Relaxed point defects in NaLi5Ga7AlSb2Te12 (P1)

Each is one defect in a periodic cell, named by the atoms that it adds and removes. Nearby atoms may have rearranged, and its site needn't be the most stable one. Unless it was free, the lattice is the bulk crystal's, which may come from another functional.

One Te vacancy (Al2Ga14Li10Na2Sb4Te23, charge +2), relaxed in r2SCAN:
55
Lattice="0.035 -7.1296 9.1484 6.8765 -9.4032 -0.005 12.8625 9.395 0.0017" pbc="T T T"
Ga 10.084 0.159 0.098
Te 15.962 3.048 0.371
Te 5.913 3.125 0.449
Li 5.921 -1.872 0.628
Li 15.697 -1.809 0.723
Sb 9.005 -8.012 1.078
Sb 11.975 1.603 1.229
Na 14.875 5.628 1.245
Ga 7.448 -5.952 1.6
Na 11.462 -3.797 1.557
Te 17.896 -0.431 1.688
Te 8.191 -0.722 1.792
Ga 10.74 3.886 2.034
Li 6.999 1.739 2.521
Li 4.197 -7.428 2.64
Te 4.099 -2.151 2.574
Te 13.767 -2.215 2.625
Te 12.667 5.261 3.166
Ga 9.85 -9.309 3.331
Ga 12.928 0.173 3.298
Te 15.661 -5.884 3.745
Te 6.17 -5.744 3.817
Ga 18.775 -1.726 3.78
Ga 8.828 -0.988 4.234
Te 14.907 1.59 4.312
Te 11.799 -7.833 4.354
Ga 14.959 -3.484 4.617
Ga 5.195 -3.371 4.59
Te 7.84 -9.733 4.961
Li 1.121 -5.403 5.193
Te 11.003 -0.103 5.169
Li 11.084 -5.626 5.687
Sb 16.884 -2.018 5.693
Li 7.007 -7.317 5.919
Sb 7.006 -1.938 5.909
Li 9.873 2.318 5.94
Te 3.214 -3.969 6.246
Te 13.022 -3.924 6.381
Al 15.759 0.348 6.453
Al 12.697 -8.973 6.565
Te 18.916 -5.828 7.016
Li 8.932 -11.05 7.081
Te 8.892 -5.774 7.216
Li 11.827 -1.672 7.26
Te 4.875 -7.718 7.592
Te 14.682 -7.661 7.66
Ga 17.805 -3.559 7.69
Ga 7.959 -3.436 7.98
Te 13.8 0.002 8.138
Te 10.758 -9.328 8.261
Ga 4.083 -5.318 8.304
Ga 13.924 -5.267 8.445
Te 6.84 -11.463 8.87
Ga 0.133 -7.106 9.11
Te 9.82 -1.968 9.079

One Te vacancy (Al2Ga14Li10Na2Sb4Te23, charge -2), relaxed in r2SCAN:
55
Lattice="0.035 -7.1296 9.1484 6.8765 -9.4032 -0.005 12.8625 9.395 0.0017" pbc="T T T"
Ga 0.182 0.087 0.041
Ga 9.929 0.072 0.108
Te 15.872 3.074 0.337
Te 5.884 3.106 0.515
Li 6.02 -1.847 0.607
Li 15.686 -1.85 0.693
Sb 8.911 -7.817 1.175
Sb 11.911 1.531 1.198
Na 2.13 -3.69 1.335
Na 11.135 -3.893 1.719
Te 17.883 -0.446 1.694
Te 8.188 -0.713 1.878
Ga 8.298 -5.061 2.02
Ga 10.757 3.861 1.982
Li 4.215 -7.37 2.59
Te 13.68 -2.257 2.56
Li 6.991 1.668 2.608
Te 4.215 -2.12 2.676
Ga 9.867 -9.271 3.218
Te 12.673 5.266 3.159
Ga 12.826 0.131 3.363
Te 15.68 -5.865 3.734
Te 6.119 -5.69 3.702
Ga 18.758 -1.705 3.819
Ga 9.402 -2.333 3.978
Te 14.893 1.534 4.296
Te 11.718 -7.737 4.419
Ga 14.907 -3.467 4.574
Ga 5.246 -3.452 4.754
Te 7.862 -9.715 4.932
Te 10.866 -0.134 5.047
Li 1.103 -5.446 5.233
Li 10.768 -5.282 5.304
Sb 16.851 -2.044 5.711
Li 6.915 -7.226 5.792
Sb 7.142 -1.941 5.798
Li 9.91 2.259 5.888
Te 3.17 -3.978 6.333
Te 12.943 -3.937 6.325
Al 12.721 -9.049 6.513
Al 15.766 0.345 6.471
Li 8.874 -11.013 7.122
Te 18.877 -5.831 7.076
Li 11.844 -1.537 7.132
Te 8.863 -5.766 7.181
Te 4.873 -7.705 7.582
Te 14.677 -7.648 7.617
Ga 17.87 -3.495 7.777
Ga 7.831 -3.423 7.927
Te 13.833 0.012 8.195
Te 10.819 -9.373 8.277
Ga 3.977 -5.354 8.44
Ga 13.84 -5.28 8.416
Te 6.833 -11.433 8.898
Te 9.824 -2.018 9.022

One Te vacancy (Al2Ga14Li10Na2Sb4Te23, charge +1, atomic moments summing to 0.5 μB), relaxed in r2SCAN:
55
Lattice="0.035 -7.1296 9.1484 6.8765 -9.4032 -0.005 12.8625 9.395 0.0017" pbc="T T T"
Ga 0.228 0.052 0.005
Ga 10.092 0.17 0.092
Te 5.927 3.126 0.425
Te 15.99 3.071 0.37
Li 5.893 -1.843 0.645
Li 15.707 -1.817 0.752
Sb 9.051 -7.92 1.125
Na 2.031 -3.735 1.235
Sb 11.99 1.603 1.228
Ga 6.968 -6.209 1.426
Na 11.324 -3.88 1.562
Te 17.949 -0.444 1.668
Te 8.189 -0.707 1.784
Ga 10.768 3.886 2.043
Li 6.996 1.758 2.518
Li 4.282 -7.41 2.635
Te 13.693 -2.259 2.595
Te 4.118 -2.169 2.619
Te 12.695 5.257 3.17
Ga 9.856 -9.32 3.291
Ga 12.928 0.157 3.295
Te 15.683 -5.892 3.751
Ga 18.791 -1.72 3.775
Te 6.153 -5.693 3.879
Ga 8.803 -0.973 4.238
Te 14.93 1.569 4.271
Te 11.815 -7.852 4.367
Ga 14.939 -3.489 4.585
Ga 5.145 -3.411 4.666
Te 7.865 -9.742 4.957
Li 1.128 -5.435 5.205
Te 10.993 -0.089 5.165
Sb 16.869 -2.029 5.645
Li 11.087 -5.643 5.675
Li 7.007 -7.316 5.869
Sb 6.994 -1.932 5.919
Li 9.922 2.355 5.969
Te 3.16 -3.952 6.318
Te 13.025 -3.935 6.381
Al 15.787 0.338 6.427
Al 12.731 -8.962 6.578
Li 8.905 -11.02 7.125
Te 18.95 -5.793 7.073
Te 8.896 -5.776 7.211
Li 11.849 -1.655 7.246
Te 4.914 -7.747 7.56
Te 14.715 -7.647 7.678
Ga 17.84 -3.484 7.674
Ga 7.973 -3.426 7.974
Te 13.821 0.007 8.101
Te 10.787 -9.316 8.273
Ga 4.074 -5.374 8.324
Ga 13.955 -5.25 8.46
Te 6.798 -11.372 8.857
Te 9.849 -1.976 9.083

One Te vacancy (Al2Ga14Li10Na2Sb4Te23, charge -1, atomic moments summing to 0.6 μB), relaxed in r2SCAN:
55
Lattice="0.035 -7.1296 9.1484 6.8765 -9.4032 -0.005 12.8625 9.395 0.0017" pbc="T T T"
Ga 7.035 -9.255 0.059
Ga 9.967 0.099 0.066
Te 15.89 3.091 0.362
Te 5.905 3.159 0.478
Li 5.994 -1.846 0.566
Li 15.713 -1.862 0.701
Sb 8.957 -7.784 1.197
Sb 11.935 1.517 1.204
Na 2.117 -3.671 1.342
Na 11.139 -3.89 1.719
Te 17.89 -0.431 1.717
Te 8.104 -0.586 1.767
Ga 10.774 3.847 1.997
Ga 8.108 -5.179 2.059
Li 4.139 -7.405 2.606
Te 13.733 -2.319 2.564
Li 6.984 1.773 2.607
Te 4.219 -2.093 2.658
Te 12.676 5.273 3.172
Ga 9.889 -9.249 3.258
Ga 12.823 0.049 3.332
Te 6.048 -5.72 3.74
Ga 9.134 -2.26 3.743
Te 15.722 -5.88 3.769
Ga 18.773 -1.699 3.833
Te 14.833 1.503 4.309
Te 11.758 -7.74 4.428
Ga 14.955 -3.483 4.61
Ga 5.2 -3.432 4.743
Te 7.874 -9.7 4.944
Te 10.809 -0.334 4.96
Li 1.087 -5.459 5.224
Li 10.867 -5.327 5.382
Sb 16.879 -2.02 5.746
Li 6.935 -7.234 5.826
Sb 7.133 -1.967 5.769
Li 9.933 2.132 5.867
Te 3.139 -3.969 6.317
Te 12.994 -3.916 6.366
Al 12.761 -9.037 6.523
Al 15.746 0.36 6.49
Li 8.917 -10.988 7.117
Te 8.883 -5.758 7.147
Te 18.866 -5.842 7.075
Li 11.855 -1.533 7.158
Te 4.854 -7.672 7.58
Te 14.717 -7.658 7.633
Ga 17.876 -3.507 7.795
Ga 7.884 -3.42 7.906
Te 13.816 0.069 8.23
Te 10.844 -9.365 8.28
Ga 4.008 -5.302 8.421
Ga 13.876 -5.287 8.433
Te 6.891 -11.434 8.925
Te 9.849 -2.026 9.032

One Sb vacancy (Al2Ga14Li10Na2Sb3Te24, charge +3), relaxed in r2SCAN:
55
Lattice="0.035 -7.1296 9.1484 6.8765 -9.4032 -0.005 12.8625 9.395 0.0017" pbc="T T T"
Ga 10.042 0.147 0.076
Te 6.039 3.086 0.331
Te 15.776 3.114 0.385
Li 6.044 -1.777 0.628
Li 15.733 -1.872 0.713
Na 11.828 -3.736 1.219
Sb 11.964 1.533 1.202
Na 2.011 -3.692 1.465
Te 8.093 -0.454 1.741
Te 17.843 -0.429 1.816
Ga 10.727 3.807 1.966
Ga 7.456 -4.822 2.253
Li 4.01 -7.399 2.546
Li 6.961 1.814 2.535
Te 4.217 -2.164 2.647
Te 13.891 -2.195 2.644
Te 9.674 -4.043 3.227
Te 12.619 5.161 3.235
Ga 12.849 0.102 3.304
Te 15.638 -5.876 3.675
Ga 18.754 -1.857 3.84
Te 5.807 -5.806 3.914
Ga 8.971 -1.571 3.921
Ga 10.141 -9.626 3.972
Te 14.828 1.566 4.309
Te 11.855 -7.78 4.419
Ga 14.953 -3.526 4.641
Ga 5.188 -3.373 4.778
Te 7.817 -9.766 5.003
Te 10.902 -0.223 5.058
Li 1.144 -5.461 5.236
Li 10.835 -5.427 5.3
Sb 16.872 -2.054 5.772
Sb 7.106 -1.923 5.849
Li 9.864 2.222 5.763
Li 7.055 -7.264 5.911
Te 12.966 -4.052 6.288
Te 3.088 -3.871 6.328
Al 15.705 0.332 6.394
Al 12.844 -8.967 6.585
Te 18.836 -5.783 7.003
Li 11.888 -1.727 7.105
Te 8.974 -5.792 7.151
Li 8.887 -10.931 7.304
Te 4.855 -7.788 7.587
Te 14.808 -7.656 7.67
Ga 4.585 -5.275 7.838
Ga 8.099 -3.435 7.842
Ga 17.713 -3.534 7.863
Te 10.81 -9.277 8.17
Te 13.842 -0.099 8.207
Ga 13.846 -5.325 8.387
Ga 12.413 1.906 8.838
Te 6.801 -11.473 9.004
Te 9.927 -1.988 9.013

One Sb vacancy (Al2Ga14Li10Na2Sb3Te24, charge -3), loosely relaxed in r2SCAN:
55
Lattice="0.035 -7.1296 9.1484 6.8765 -9.4032 -0.005 12.8625 9.395 0.0017" pbc="T T T"
Ga 9.968 0.098 0.045
Te 5.857 3.015 0.3
Te 15.795 3.105 0.377
Li 5.819 -1.798 0.608
Li 16.033 -1.719 0.764
Na 14.756 5.796 1.086
Sb 11.927 1.488 1.183
Ga 9.037 -7.732 1.295
Na 11.828 -3.778 1.328
Te 7.987 -0.438 1.727
Te 18.251 -0.442 1.683
Ga 7.669 -5.697 1.866
Ga 10.797 3.845 2.003
Li 16.862 1.699 2.479
Te 4.03 -2.176 2.615
Te 13.983 -2.212 2.591
Li 6.929 1.952 2.564
Ga 9.67 -9.285 3.187
Te 9.543 -4.18 3.161
Te 12.686 5.226 3.173
Ga 12.872 0.069 3.314
Te 5.777 -5.895 3.733
Ga 8.875 -1.73 3.849
Ga 18.691 -1.712 3.816
Te 8.874 3.488 3.791
Te 11.748 -7.871 4.344
Te 14.803 1.543 4.301
Ga 5.021 -3.541 4.64
Ga 15.004 -3.515 4.677
Te 10.838 -0.349 4.994
Te 7.821 -9.786 5.053
Li 10.856 -5.459 5.21
Li 13.716 3.872 5.318
Li 6.871 -7.308 5.814
Sb 6.961 -2.041 5.768
Sb 16.879 -2.046 5.777
Li 10.14 2.263 5.987
Te 12.95 -4.057 6.295
Te 3.018 -4.02 6.29
Al 12.737 -9.035 6.474
Al 15.634 0.256 6.48
Te 8.916 -5.83 7.098
Li 8.805 -11.09 7.201
Li 11.98 -1.643 7.183
Te 18.964 -5.82 7.407
Te 4.764 -7.718 7.535
Te 14.73 -7.725 7.626
Ga 17.836 -3.583 7.765
Ga 7.91 -3.501 7.852
Te 13.695 0.203 8.064
Te 10.774 -9.36 8.193
Ga 3.736 -5.429 8.423
Ga 13.887 -5.333 8.401
Te 6.74 -11.378 9.009
Te 9.832 -2.063 9.005

One Sb vacancy (Al2Ga14Li10Na2Sb3Te24, charge +1), relaxed in r2SCAN:
55
Lattice="0.035 -7.1296 9.1484 6.8765 -9.4032 -0.005 12.8625 9.395 0.0017" pbc="T T T"
Ga 9.962 0.007 0.08
Te 15.832 2.837 0.391
Te 6.003 3.273 0.455
Li 5.919 -1.927 0.565
Li 15.776 -2.044 0.794
Sb 8.925 -7.756 1.12
Na 2.169 -3.853 1.176
Sb 11.921 1.335 1.322
Na 12.278 -3.371 1.58
Te 17.847 -0.358 1.612
Ga 7.622 -5.443 1.734
Te 7.94 -0.412 1.724
Ga 10.748 3.692 2.057
Te 4.088 -2.096 2.584
Li 4.025 -7.46 2.719
Li 7.003 1.979 2.652
Te 9.608 -4.114 2.923
Te 12.7 5.247 3.132
Ga 6.445 -11.042 3.23
Ga 9.947 -9.174 3.231
Te 14.528 -2.125 3.25
Ga 12.929 -0.03 3.483
Te 5.859 -5.759 3.679
Ga 8.858 -1.76 3.779
Te 15.82 -5.892 3.933
Te 14.7 1.82 4.348
Te 11.809 -7.779 4.439
Ga 5.135 -3.403 4.635
Te 7.876 -9.655 4.864
Te 10.847 -0.528 5.039
Li 10.877 -5.294 5.167
Li 0.989 -5.169 5.355
Ga 15.562 -3.629 5.436
Li 6.941 -7.147 5.755
Sb 7.056 -2.026 5.792
Li 9.814 1.856 5.932
Te 3.142 -3.856 6.325
Te 13.119 -4.121 6.452
Al 12.669 -9.12 6.555
Al 2.6 -8.212 6.667
Te 18.71 -5.947 6.946
Li 8.736 -10.99 7.14
Te 8.998 -5.851 7.115
Li 11.931 -1.787 7.207
Ga 17.359 -3.726 7.447
Te 4.865 -7.498 7.619
Te 14.63 -7.88 7.778
Ga 7.984 -3.544 7.85
Te 13.77 0.133 8.226
Te 10.74 -9.479 8.3
Ga 4.049 -5.08 8.447
Ga 13.783 -5.5 8.54
Te 6.486 -11.554 8.661
Ga 6.989 -16.252 9.11
Te 9.911 -2.167 9.065

One Sb vacancy (Al2Ga14Li10Na2Sb3Te24, charge -1), relaxed in r2SCAN:
55
Lattice="0.035 -7.1296 9.1484 6.8765 -9.4032 -0.005 12.8625 9.395 0.0017" pbc="T T T"
Ga 6.912 -9.235 0.03
Ga 9.919 0.033 0.135
Te 15.744 2.854 0.278
Te 5.968 3.251 0.541
Na 2.576 -3.685 0.728
Li 15.705 -2.009 0.71
Li 5.919 -1.867 0.723
Sb 8.849 -7.838 1.243
Sb 11.952 1.354 1.196
Te 17.833 -0.499 1.628
Na 12.201 -3.414 1.709
Te 7.913 -0.3 1.849
Ga 7.593 -5.487 1.865
Ga 11.019 3.746 1.987
Li 16.897 1.868 2.504
Te 4.055 -2.109 2.726
Te 13.076 5.25 2.689
Li 7.057 2.179 2.897
Te 9.546 -4.121 3.069
Te 14.484 -2.105 3.187
Ga 12.947 -0.011 3.332
Ga 9.729 -9.27 3.416
Ga 18.686 -2.026 3.619
Te 5.781 -5.843 3.768
Te 16.148 -5.555 3.924
Ga 8.823 -1.722 3.863
Te 14.777 1.781 4.246
Te 11.649 -7.815 4.526
Ga 5.076 -3.482 4.746
Te 7.619 -9.833 4.931
Ga 16.826 -3.1 4.965
Te 10.857 -0.442 4.981
Li 0.98 -5.189 5.117
Li 10.829 -5.291 5.371
Li 6.833 -7.31 5.83
Sb 6.993 -2.056 5.86
Li 9.895 1.997 5.872
Te 13.16 -4.159 6.191
Te 3.066 -3.897 6.433
Al 12.621 -9.127 6.601
Al 2.512 -8.202 6.609
Te 18.841 -5.906 6.986
Li 11.865 -1.971 7.039
Li 8.686 -10.954 7.21
Te 8.847 -5.908 7.174
Ga 17.417 -3.682 7.445
Te 14.647 -7.865 7.652
Te 4.744 -7.542 7.714
Ga 7.963 -3.546 7.926
Te 13.667 0.088 8.085
Ga 13.708 -5.454 8.289
Te 10.724 -9.477 8.404
Ga 3.972 -5.116 8.579
Te 6.497 -11.526 8.848
Te 9.921 -2.165 9.02

One Sb vacancy (Al2Ga14Li10Na2Sb3Te24, charge +2, atomic moments summing to 0.5 μB), relaxed in r2SCAN:
55
Lattice="0.035 -7.1296 9.1484 6.8765 -9.4032 -0.005 12.8625 9.395 0.0017" pbc="T T T"
Ga 10.051 0.172 0.071
Te 6.025 3.092 0.316
Te 15.783 3.168 0.4
Li 6.088 -1.845 0.6
Li 15.693 -1.903 0.734
Na 11.754 -3.736 1.159
Sb 11.968 1.554 1.212
Na 2.059 -3.613 1.508
Te 8.098 -0.45 1.717
Te 17.786 -0.451 1.802
Ga 10.745 3.839 1.979
Ga 7.439 -4.863 2.237
Li 4.005 -7.409 2.537
Li 6.981 1.822 2.514
Te 4.298 -2.132 2.616
Te 13.828 -2.224 2.651
Te 9.652 -4.048 3.219
Te 12.625 5.205 3.228
Ga 12.833 0.1 3.306
Te 15.645 -5.873 3.673
Te 5.841 -5.881 3.913
Ga 18.75 -1.808 3.874
Ga 8.939 -1.582 3.915
Te 11.888 -7.711 4.339
Te 14.818 1.555 4.316
Ga 10.387 -9.887 4.508
Ga 14.917 -3.536 4.658
Ga 5.197 -3.409 4.684
Te 7.771 -9.759 4.978
Te 10.878 -0.224 5.05
Li 1.13 -5.455 5.231
Li 10.843 -5.438 5.294
Sb 16.834 -2.063 5.767
Sb 7.068 -1.908 5.829
Li 9.844 2.22 5.777
Li 7.066 -7.305 5.936
Te 12.944 -4.047 6.325
Te 3.11 -3.88 6.292
Al 15.695 0.324 6.41
Al 12.842 -8.876 6.481
Te 18.817 -5.783 6.999
Te 8.965 -5.77 7.147
Li 11.874 -1.706 7.108
Li 8.916 -10.892 7.188
Te 4.845 -7.796 7.598
Te 14.818 -7.653 7.701
Ga 4.562 -5.282 7.833
Ga 8.074 -3.408 7.82
Ga 17.719 -3.514 7.858
Te 10.824 -9.216 8.114
Te 13.822 -0.096 8.222
Ga 13.87 -5.313 8.41
Ga 12.376 1.906 8.842
Te 6.878 -11.525 8.959
Te 9.916 -1.985 9.015

One Sb vacancy (Al2Ga14Li10Na2Sb3Te24, charge -2, atomic moments summing to 0.6 μB), relaxed in r2SCAN:
55
Lattice="0.035 -7.1296 9.1484 6.8765 -9.4032 -0.005 12.8625 9.395 0.0017" pbc="T T T"
Ga 9.961 0.084 0.057
Te 5.879 3.005 0.334
Te 15.794 3.117 0.35
Li 5.845 -1.907 0.607
Li 16.052 -1.693 0.752
Na 14.761 5.865 1.055
Sb 11.909 1.516 1.183
Ga 9.1 -7.783 1.376
Na 11.842 -3.798 1.372
Te 18.268 -0.36 1.648
Te 7.974 -0.485 1.72
Ga 7.692 -5.78 1.941
Ga 10.762 3.868 1.983
Li 16.866 1.758 2.481
Te 14 -2.181 2.577
Li 6.911 1.889 2.575
Te 4.058 -2.206 2.651
Te 12.643 5.308 3.119
Te 9.544 -4.217 3.182
Ga 9.734 -9.313 3.252
Ga 12.858 0.083 3.29
Te 15.69 -5.884 3.737
Te 5.779 -5.929 3.782
Ga 8.861 -1.772 3.841
Ga 18.694 -1.619 3.818
Te 14.817 1.537 4.28
Te 11.76 -7.874 4.395
Ga 5.052 -3.566 4.678
Ga 14.977 -3.496 4.662
Te 10.823 -0.361 4.955
Te 7.84 -9.788 5.081
Li 10.875 -5.441 5.249
Li 13.887 3.949 5.175
Sb 6.973 -2.054 5.787
Sb 16.875 -2.057 5.788
Li 6.892 -7.312 5.857
Li 9.913 2.141 5.851
Te 3.057 -4.022 6.344
Te 12.938 -3.97 6.318
Al 12.723 -9.065 6.515
Al 15.654 0.326 6.486
Te 18.866 -5.935 7.026
Te 8.926 -5.84 7.111
Li 8.825 -11.1 7.225
Li 11.946 -1.533 7.193
Te 4.787 -7.732 7.577
Te 14.696 -7.715 7.652
Ga 17.846 -3.654 7.796
Ga 7.911 -3.52 7.858
Te 13.643 0.438 8.066
Te 10.77 -9.383 8.238
Ga 13.849 -5.319 8.386
Ga 3.77 -5.434 8.482
Te 6.77 -11.521 9.017
Te 9.821 -2.045 8.99

One Sb vacancy (Al2Ga14Li10Na2Sb3Te24, charge -4, atomic moments summing to 0.5 μB), loosely relaxed in r2SCAN:
55
Lattice="0.035 -7.1296 9.1484 6.8765 -9.4032 -0.005 12.8625 9.395 0.0017" pbc="T T T"
Ga 9.967 0.085 0.055
Te 5.847 2.959 0.288
Te 15.786 3.151 0.365
Li 5.839 -1.833 0.604
Li 16.066 -1.699 0.76
Na 14.776 5.851 1.103
Ga 8.674 -8.038 1.155
Sb 11.921 1.511 1.175
Na 11.849 -3.867 1.38
Te 7.995 -0.44 1.748
Te 18.306 -0.395 1.678
Ga 7.674 -5.83 1.862
Ga 10.818 3.887 1.986
Li 16.882 1.749 2.468
Te 4.072 -2.18 2.645
Te 13.979 -2.183 2.573
Li 6.898 1.944 2.567
Ga 9.659 -9.267 3.133
Te 9.516 -4.2 3.161
Te 12.703 5.251 3.178
Ga 12.871 0.105 3.308
Te 8.856 3.521 3.74
Te 5.776 -5.901 3.775
Ga 18.733 -1.668 3.83
Ga 8.887 -1.757 3.867
Te 14.815 1.563 4.287
Te 11.752 -7.892 4.377
Ga 5.024 -3.552 4.678
Ga 15.006 -3.49 4.654
Te 10.844 -0.315 4.987
Te 7.849 -9.783 5.087
Li 10.872 -5.462 5.185
Li 13.734 3.898 5.329
Li 6.888 -7.301 5.838
Sb 6.981 -2.05 5.798
Sb 16.878 -2.022 5.75
Li 10.056 2.276 5.921
Te 3.015 -4.019 6.319
Te 12.956 -4.035 6.281
Al 12.748 -9.047 6.494
Al 15.666 0.281 6.47
Te 8.962 -5.829 7.101
Li 8.825 -11.09 7.227
Li 12.023 -1.605 7.163
Te 18.86 -5.821 7.319
Te 4.776 -7.725 7.536
Te 14.739 -7.702 7.635
Ga 17.829 -3.552 7.741
Ga 7.927 -3.502 7.91
Te 13.726 0.242 8.056
Te 10.819 -9.381 8.259
Ga 13.887 -5.311 8.399
Ga 3.626 -5.48 8.507
Te 6.751 -11.417 9.013
Te 9.897 -2.012 8.996

One Na vacancy (Al2Ga14Li10NaSb4Te24, charge -1), loosely relaxed in r2SCAN:
55
Lattice="0.035 -7.1296 9.1484 6.8765 -9.4032 -0.005 12.8625 9.395 0.0017" pbc="T T T"
Ga 10.033 0.024 0.042
Ga 7.011 -9.277 0.08
Te 15.857 3.082 0.365
Te 5.84 3.395 0.412
Li 5.989 -1.845 0.629
Li 15.691 -1.898 0.731
Sb 8.967 -7.85 1.211
Sb 11.943 1.502 1.197
Na 2.04 -3.686 1.311
Te 8.023 -0.369 1.736
Te 17.887 -0.465 1.751
Ga 7.873 -5.469 1.989
Ga 10.771 3.829 1.998
Li 6.885 2.004 2.533
Li 4.054 -7.461 2.596
Te 13.693 -2.378 2.565
Te 4.164 -2.135 2.65
Te 9.861 -4.024 2.906
Te 12.665 5.254 3.196
Ga 9.899 -9.271 3.334
Ga 12.851 -0.004 3.269
Te 15.725 -5.863 3.777
Te 5.948 -5.816 3.771
Ga 8.926 -1.745 3.807
Ga 18.783 -1.717 3.879
Te 14.81 1.482 4.323
Te 11.783 -7.808 4.474
Ga 14.943 -3.459 4.601
Ga 5.162 -3.465 4.718
Te 7.886 -9.724 5.012
Te 10.833 -0.298 4.977
Li 1.057 -5.484 5.24
Li 10.82 -5.318 5.173
Sb 7.09 -2.022 5.812
Sb 16.87 -2.012 5.775
Li 6.944 -7.254 5.878
Li 9.925 2.155 5.869
Te 3.105 -3.985 6.311
Te 12.979 -3.988 6.33
Al 15.752 0.379 6.513
Al 12.747 -9.072 6.583
Te 8.949 -5.826 7.14
Te 18.848 -5.831 7.111
Li 11.85 -1.628 7.141
Li 9.018 -10.965 7.221
Te 14.742 -7.689 7.633
Te 4.847 -7.645 7.638
Ga 17.843 -3.505 7.817
Ga 7.926 -3.521 7.922
Te 13.774 0.07 8.201
Ga 13.867 -5.323 8.402
Ga 4.047 -5.233 8.439
Te 10.987 -9.456 8.471
Te 6.881 -11.45 8.962
Te 9.854 -2.057 9.022

One Li vacancy (Al2Ga14Li9Na2Sb4Te24, charge -1), relaxed in r2SCAN:
55
Lattice="0.035 -7.1296 9.1484 6.8765 -9.4032 -0.005 12.8625 9.395 0.0017" pbc="T T T"
Ga 6.973 -9.3 0.106
Ga 10.037 0.112 0.07
Te 5.958 3.118 0.381
Te 15.838 3.069 0.371
Li 5.957 -1.852 0.639
Sb 8.951 -7.878 1.203
Sb 11.968 1.545 1.202
Na 2.01 -3.706 1.295
Na 12.027 -3.598 1.34
Te 17.817 -0.594 1.62
Te 8.041 -0.43 1.735
Ga 7.805 -5.541 1.994
Ga 10.736 3.868 1.976
Te 4.132 -2.149 2.65
Te 14.221 -2.055 2.552
Li 16.883 1.798 2.553
Li 6.996 1.932 2.595
Te 9.706 -4.113 3.152
Te 12.649 5.253 3.195
Ga 9.884 -9.275 3.333
Ga 12.922 0.078 3.306
Te 5.873 -5.862 3.766
Te 15.739 -5.867 3.821
Ga 18.731 -1.708 3.793
Ga 8.916 -1.7 3.861
Te 11.815 -7.803 4.394
Te 14.815 1.615 4.387
Ga 14.978 -3.452 4.641
Ga 5.156 -3.48 4.697
Te 7.823 -9.703 4.95
Te 10.885 -0.329 4.978
Li 1.022 -5.401 5.28
Li 10.904 -5.391 5.273
Sb 7.055 -2.002 5.815
Sb 16.903 -2.01 5.793
Li 6.943 -7.234 5.888
Li 9.885 2.119 5.949
Te 3.119 -3.963 6.331
Te 12.977 -3.942 6.328
Al 12.768 -9.013 6.53
Al 15.737 0.363 6.499
Li 8.851 -11.011 7.131
Te 8.978 -5.801 7.136
Te 18.838 -5.831 7.127
Li 11.787 -1.626 7.243
Te 4.837 -7.677 7.633
Te 14.701 -7.753 7.744
Ga 17.828 -3.517 7.835
Ga 8.018 -3.471 7.893
Te 10.768 -9.355 8.199
Te 13.773 0.066 8.188
Ga 4.002 -5.294 8.416
Ga 13.879 -5.345 8.361
Te 6.861 -11.457 9.002
Te 9.739 -1.919 9.11

One Ga vacancy (Al2Ga13Li10Na2Sb4Te24, charge -3), loosely relaxed in r2SCAN:
55
Lattice="0.035 -7.1296 9.1484 6.8765 -9.4032 -0.005 12.8625 9.395 0.0017" pbc="T T T"
Ga 6.957 -9.307 0.026
Ga 10.05 0.127 0.093
Te 15.836 3.036 0.394
Te 5.971 3.1 0.41
Li 5.964 -1.882 0.619
Li 15.684 -1.882 0.733
Sb 8.939 -7.889 1.194
Sb 11.965 1.567 1.2
Na 2.016 -3.724 1.274
Na 12.148 -3.554 1.404
Te 8.044 -0.482 1.732
Te 17.879 -0.462 1.727
Ga 7.844 -5.51 1.986
Ga 10.669 3.782 2.072
Te 4.131 -2.141 2.647
Li 7.123 1.918 2.645
Li 16.843 1.889 2.607
Te 14.142 -2.071 2.925
Te 12.634 5.275 3.147
Te 9.764 -4.112 3.183
Ga 12.918 0.111 3.247
Ga 9.876 -9.26 3.362
Te 5.91 -5.85 3.784
Te 15.667 -5.719 3.751
Ga 18.624 -1.751 3.935
Ga 8.973 -1.688 3.879
Te 11.823 -7.779 4.406
Te 14.785 1.681 4.403
Ga 5.151 -3.478 4.694
Te 7.824 -9.724 4.975
Te 10.874 -0.275 5.004
Li 0.975 -5.349 5.267
Li 10.991 -5.316 5.398
Sb 16.597 -2.179 5.636
Li 9.828 2.196 5.74
Sb 7.056 -2.008 5.8
Li 6.924 -7.277 5.906
Te 13.191 -4.022 6.244
Te 3.123 -3.947 6.35
Al 15.734 0.272 6.428
Al 12.784 -9.02 6.525
Te 8.945 -5.833 7.139
Te 18.787 -5.808 7.103
Li 11.899 -1.801 7.09
Li 8.867 -10.978 7.167
Te 4.805 -7.711 7.626
Te 14.734 -7.714 7.654
Ga 17.73 -3.432 7.738
Ga 7.993 -3.485 7.884
Te 10.822 -9.358 8.239
Te 13.758 0.048 8.169
Ga 13.811 -5.28 8.34
Ga 4.01 -5.317 8.423
Te 6.861 -11.479 9
Te 9.873 -2.047 9.004
